Relaxed structures: Fm-3m Co2MnSi(111) on I4/mcm CsN3(100)

4 cells of Co2MnSi(111) on 1 of CsN3(100), with [1-21] along [010]; the film is strained by +1.2% and −4.8% in the plane and +2.0% along its normal. The learned potential PET-MAD placed the film on the substrate, for up to three pairs of terminations. DFT then relaxed up to 6 Å on each side of the interface, with the rest of the substrate held and the rest of the film rigid, and the same atoms of each slab alone.

The interface (32 Co, 12 Cs, 16 Mn, 36 N and 16 Si atoms), relaxed in r2SCAN+rVV10:
112
Lattice="6.4965 0 0 0 7.9768 0 0 0 46.08" pbc="T T F"
N 5.589 3.95 7.042
N 0.905 7.937 7.018
Cs 3.238 1.973 7.645
Cs 3.262 5.966 7.645
N 0.013 3.966 7.761
N 6.492 7.958 7.751
N 5.571 0.003 8.495
N 0.946 3.984 8.488
N 4.046 3.973 10.054
N 2.45 7.955 10.055
Cs 0 1.989 10.898
N 3.229 3.981 10.9
Cs 6.493 5.977 10.895
N 3.268 7.966 10.9
N 4.085 0 11.745
N 2.411 3.988 11.745
N 0.837 0 13.319
N 5.659 3.988 13.319
N 0 0 14.156
Cs 3.248 1.994 14.156
N 0 3.988 14.156
Cs 3.248 5.983 14.156
N 5.659 0 14.993
N 0.837 3.988 14.993
N 2.411 0 16.567
N 4.085 3.988 16.567
N 3.248 0 17.404
Cs 0 1.994 17.404
N 3.248 3.988 17.404
Cs 0 5.983 17.404
N 4.085 0 18.241
N 2.411 3.988 18.241
N 0.837 0 19.815
N 5.659 3.988 19.815
N 6.434 0.075 20.573
Cs 3.287 5.984 20.617
Cs 3.194 2.05 20.739
N 6.486 3.922 20.654
N 5.542 0.143 21.336
N 0.816 3.853 21.488
N 4.028 4.218 23.103
Cs 0.373 6.199 23.53
N 2.617 0.994 23.837
N 3.21 4.319 23.942
Cs 5.869 1.845 24.027
N 2.371 4.4 24.76
N 2.452 1.102 24.958
N 4.802 7.138 25.157
Mn 1.99 4.887 26.718
Mn 4.986 6.984 26.706
Mn 2.064 1.226 26.838
Mn 5.07 3.372 26.847
Co 4.273 1.14 27.708
Co 0.819 7.133 27.654
Co 0.797 3.056 27.78
Co 4.096 5.21 27.856
Si 3.03 3.13 28.475
Si 6.294 5.133 28.451
Si 3.057 7.161 28.49
Si 6.335 1.113 28.616
Co 2.009 1.135 29.282
Co 5.207 3.156 29.328
Co 1.953 5.122 29.267
Co 5.232 7.13 29.322
Mn 4.185 1.147 30.136
Mn 0.927 7.113 30.113
Mn 0.913 3.135 30.152
Mn 4.15 5.141 30.175
Co 6.372 1.135 30.985
Co 3.106 3.135 30.953
Co 6.354 5.129 30.953
Co 3.11 7.134 30.958
Si 2.032 5.134 31.749
Si 2.046 1.142 31.764
Si 5.283 3.138 31.765
Si 5.289 7.121 31.76
Co 4.218 1.142 32.569
Co 0.969 3.137 32.569
Co 4.218 5.131 32.569
Co 0.969 7.125 32.569
Mn 6.383 1.142 33.389
Mn 3.135 3.137 33.389
Mn 6.383 5.131 33.389
Mn 3.135 7.125 33.389
Co 2.052 1.142 34.21
Co 5.301 3.137 34.21
Co 2.052 5.131 34.21
Co 5.301 7.125 34.21
Si 4.218 1.142 35.03
Si 0.969 3.137 35.03
Si 4.218 5.131 35.03
Si 0.969 7.125 35.03
Co 6.383 1.142 35.85
Co 3.135 3.137 35.85
Co 6.383 5.131 35.85
Co 3.135 7.125 35.85
Mn 2.052 1.142 36.671
Mn 5.301 3.137 36.671
Mn 2.052 5.131 36.671
Mn 5.301 7.125 36.671
Co 4.218 1.142 37.491
Co 0.969 3.137 37.491
Co 4.218 5.131 37.491
Co 0.969 7.125 37.491
Si 6.383 1.142 38.311
Si 3.135 3.137 38.311
Si 6.383 5.131 38.311
Si 3.135 7.125 38.311
Co 2.052 1.142 39.132
Co 5.301 3.137 39.132
Co 2.052 5.131 39.132
Co 5.301 7.125 39.132

The slab of I4/mcm CsN3(100) alone (12 Cs and 36 N atoms), relaxed in r2SCAN+rVV10:
48
Lattice="6.4965 0 0 0 7.9768 0 0 0 30.72" pbc="T T F"
N 5.589 3.95 6.625
N 0.905 7.937 6.601
Cs 3.238 1.973 7.228
Cs 3.262 5.966 7.228
N 0.013 3.966 7.344
N 6.492 7.958 7.334
N 5.571 0.003 8.078
N 0.946 3.984 8.071
N 4.046 3.973 9.637
N 2.45 7.955 9.638
Cs 0 1.989 10.481
N 3.229 3.981 10.483
Cs 6.493 5.977 10.478
N 3.268 7.966 10.483
N 4.085 0 11.328
N 2.411 3.988 11.328
N 0.837 0 12.902
N 5.659 3.988 12.902
N 0 0 13.739
Cs 3.248 1.994 13.739
N 0 3.988 13.739
Cs 3.248 5.983 13.739
N 5.659 0 14.576
N 0.837 3.988 14.576
N 2.411 0 16.15
N 4.085 3.988 16.15
N 3.248 0 16.987
Cs 0 1.994 16.987
N 3.248 3.988 16.987
Cs 0 5.983 16.987
N 4.085 0 17.824
N 2.411 3.988 17.824
N 0.837 0 19.398
N 5.659 3.988 19.398
N 0.011 0 20.236
N 6.487 3.988 20.235
Cs 3.249 1.994 20.256
Cs 3.248 5.982 20.256
N 5.681 0 21.077
N 0.818 3.988 21.075
N 2.333 -0.001 22.67
N 4.171 3.988 22.667
N 3.263 0 23.406
N 3.241 3.988 23.403
Cs 0.004 1.994 23.454
Cs 0.002 5.982 23.453
N 4.181 0.001 24.132
N 2.323 3.989 24.129

The strained slab of Fm-3m Co2MnSi(111) alone (32 Co, 16 Mn and 16 Si atoms), relaxed in r2SCAN+rVV10:
64
Lattice="6.4965 0 0 0 7.9768 0 0 0 25.6" pbc="T T F"
Mn 2.051 1.017 6.561
Mn 5.3 3.011 6.562
Mn 2.051 5.005 6.561
Mn 5.3 6.999 6.562
Co 4.281 1.017 7.567
Co 1.033 3.011 7.567
Co 4.281 5.005 7.567
Co 1.033 6.999 7.567
Si 6.462 1.017 8.351
Si 3.214 3.011 8.351
Si 6.462 5.005 8.351
Si 3.214 6.999 8.351
Co 2.139 1.016 9.115
Co 5.387 3.011 9.115
Co 2.139 5.005 9.115
Co 5.387 6.999 9.115
Mn 4.332 1.016 9.967
Mn 1.084 3.011 9.967
Mn 4.332 5.005 9.967
Mn 1.084 6.999 9.967
Co 0.029 1.016 10.79
Co 3.277 3.011 10.79
Co 0.029 5.005 10.79
Co 3.277 6.999 10.79
Si 2.205 1.017 11.581
Si 5.453 3.011 11.581
Si 2.205 5.005 11.581
Si 5.453 6.999 11.581
Co 4.385 1.017 12.39
Co 1.137 3.011 12.39
Co 4.385 5.005 12.39
Co 1.137 6.999 12.39
Mn 0.054 1.017 13.21
Mn 3.302 3.011 13.21
Mn 0.054 5.005 13.21
Mn 3.302 6.999 13.21
Co 2.22 1.017 14.031
Co 5.468 3.011 14.031
Co 2.22 5.005 14.031
Co 5.468 6.999 14.031
Si 4.385 1.017 14.851
Si 1.137 3.011 14.851
Si 4.385 5.005 14.851
Si 1.137 6.999 14.851
Co 0.054 1.017 15.671
Co 3.302 3.011 15.671
Co 0.054 5.005 15.671
Co 3.302 6.999 15.671
Mn 2.22 1.017 16.492
Mn 5.468 3.011 16.492
Mn 2.22 5.005 16.492
Mn 5.468 6.999 16.492
Co 4.385 1.017 17.312
Co 1.137 3.011 17.312
Co 4.385 5.005 17.312
Co 1.137 6.999 17.312
Si 0.054 1.017 18.132
Si 3.302 3.011 18.132
Si 0.054 5.005 18.132
Si 3.302 6.999 18.132
Co 2.22 1.017 18.953
Co 5.468 3.011 18.953
Co 2.22 5.005 18.953
Co 5.468 6.999 18.953

The strained slab of Fm-3m Co2MnSi(111) alone (32 Co, 16 Mn and 16 Si atoms), relaxed in r2SCAN+rVV10:
64
Lattice="6.4965 0 0 0 7.9768 0 0 0 25.6" pbc="T T F"
Co 4.281 1.734 6.745
Co 1.033 3.728 6.745
Co 4.281 5.722 6.745
Co 1.033 7.716 6.745
Mn 6.491 1.734 7.554
Mn 3.243 3.728 7.554
Mn 6.491 5.722 7.554
Mn 3.243 7.716 7.554
Co 2.188 1.734 8.345
Co 5.437 3.728 8.345
Co 2.188 5.722 8.345
Co 5.437 7.716 8.345
Si 4.363 1.734 9.125
Si 1.115 3.728 9.125
Si 4.363 5.722 9.125
Si 1.115 7.716 9.125
Co 0.037 1.734 9.974
Co 3.286 3.728 9.974
Co 0.037 5.722 9.974
Co 3.286 7.716 9.974
Mn 2.23 1.734 10.77
Mn 5.479 3.728 10.77
Mn 2.23 5.722 10.77
Mn 5.479 7.716 10.77
Co 4.42 1.734 11.594
Co 1.171 3.728 11.594
Co 4.42 5.722 11.594
Co 1.171 7.716 11.594
Si 0.102 1.734 12.39
Si 3.35 3.728 12.39
Si 0.102 5.722 12.39
Si 3.35 7.716 12.39
Co 2.267 1.734 13.21
Co 5.515 3.728 13.21
Co 2.267 5.722 13.21
Co 5.515 7.716 13.21
Mn 4.433 1.734 14.031
Mn 1.184 3.728 14.031
Mn 4.433 5.722 14.031
Mn 1.184 7.716 14.031
Co 0.102 1.734 14.851
Co 3.35 3.728 14.851
Co 0.102 5.722 14.851
Co 3.35 7.716 14.851
Si 2.267 1.734 15.671
Si 5.515 3.728 15.671
Si 2.267 5.722 15.671
Si 5.515 7.716 15.671
Co 4.433 1.734 16.492
Co 1.184 3.728 16.492
Co 4.433 5.722 16.492
Co 1.184 7.716 16.492
Mn 0.102 1.734 17.312
Mn 3.35 3.728 17.312
Mn 0.102 5.722 17.312
Mn 3.35 7.716 17.312
Co 2.267 1.734 18.132
Co 5.515 3.728 18.132
Co 2.267 5.722 18.132
Co 5.515 7.716 18.132
Si 4.433 1.734 18.953
Si 1.184 3.728 18.953
Si 4.433 5.722 18.953
Si 1.184 7.716 18.953

The strained slab of Fm-3m Co2MnSi(111) alone (32 Co, 16 Mn and 16 Si atoms), relaxed in r2SCAN+rVV10:
64
Lattice="6.4965 0 0 0 7.9768 0 0 0 25.6" pbc="T T F"
Si 4.627 0.043 6.901
Si 1.379 2.037 6.901
Si 4.627 4.031 6.901
Si 1.379 6.026 6.901
Co 0.309 0.043 7.581
Co 3.557 2.037 7.581
Co 0.309 4.031 7.581
Co 3.557 6.026 7.581
Mn 2.499 0.043 8.193
Mn 5.747 2.037 8.193
Mn 2.499 4.031 8.193
Mn 5.747 6.026 8.193
Co 4.694 0.043 9.197
Co 1.446 2.037 9.197
Co 4.694 4.031 9.197
Co 1.446 6.026 9.197
Si 0.378 0.043 9.959
Si 3.626 2.037 9.959
Si 0.378 4.031 9.959
Si 3.626 6.026 9.959
Co 2.55 0.043 10.739
Co 5.798 2.037 10.739
Co 2.55 4.031 10.739
Co 5.798 6.026 10.739
Mn 4.742 0.043 11.594
Mn 1.494 2.037 11.594
Mn 4.742 4.031 11.594
Mn 1.494 6.026 11.594
Co 0.442 0.043 12.39
Co 3.69 2.037 12.39
Co 0.442 4.031 12.39
Co 3.69 6.026 12.39
Si 2.607 0.043 13.21
Si 5.855 2.037 13.21
Si 2.607 4.031 13.21
Si 5.855 6.026 13.21
Co 4.773 0.043 14.031
Co 1.524 2.037 14.031
Co 4.773 4.031 14.031
Co 1.524 6.026 14.031
Mn 0.442 0.043 14.851
Mn 3.69 2.037 14.851
Mn 0.442 4.031 14.851
Mn 3.69 6.026 14.851
Co 2.607 0.043 15.671
Co 5.855 2.037 15.671
Co 2.607 4.031 15.671
Co 5.855 6.026 15.671
Si 4.773 0.043 16.492
Si 1.524 2.037 16.492
Si 4.773 4.031 16.492
Si 1.524 6.026 16.492
Co 0.442 0.043 17.312
Co 3.69 2.037 17.312
Co 0.442 4.031 17.312
Co 3.69 6.026 17.312
Mn 2.607 0.043 18.132
Mn 5.855 2.037 18.132
Mn 2.607 4.031 18.132
Mn 5.855 6.026 18.132
Co 4.773 0.043 18.953
Co 1.524 2.037 18.953
Co 4.773 4.031 18.953
Co 1.524 6.026 18.953
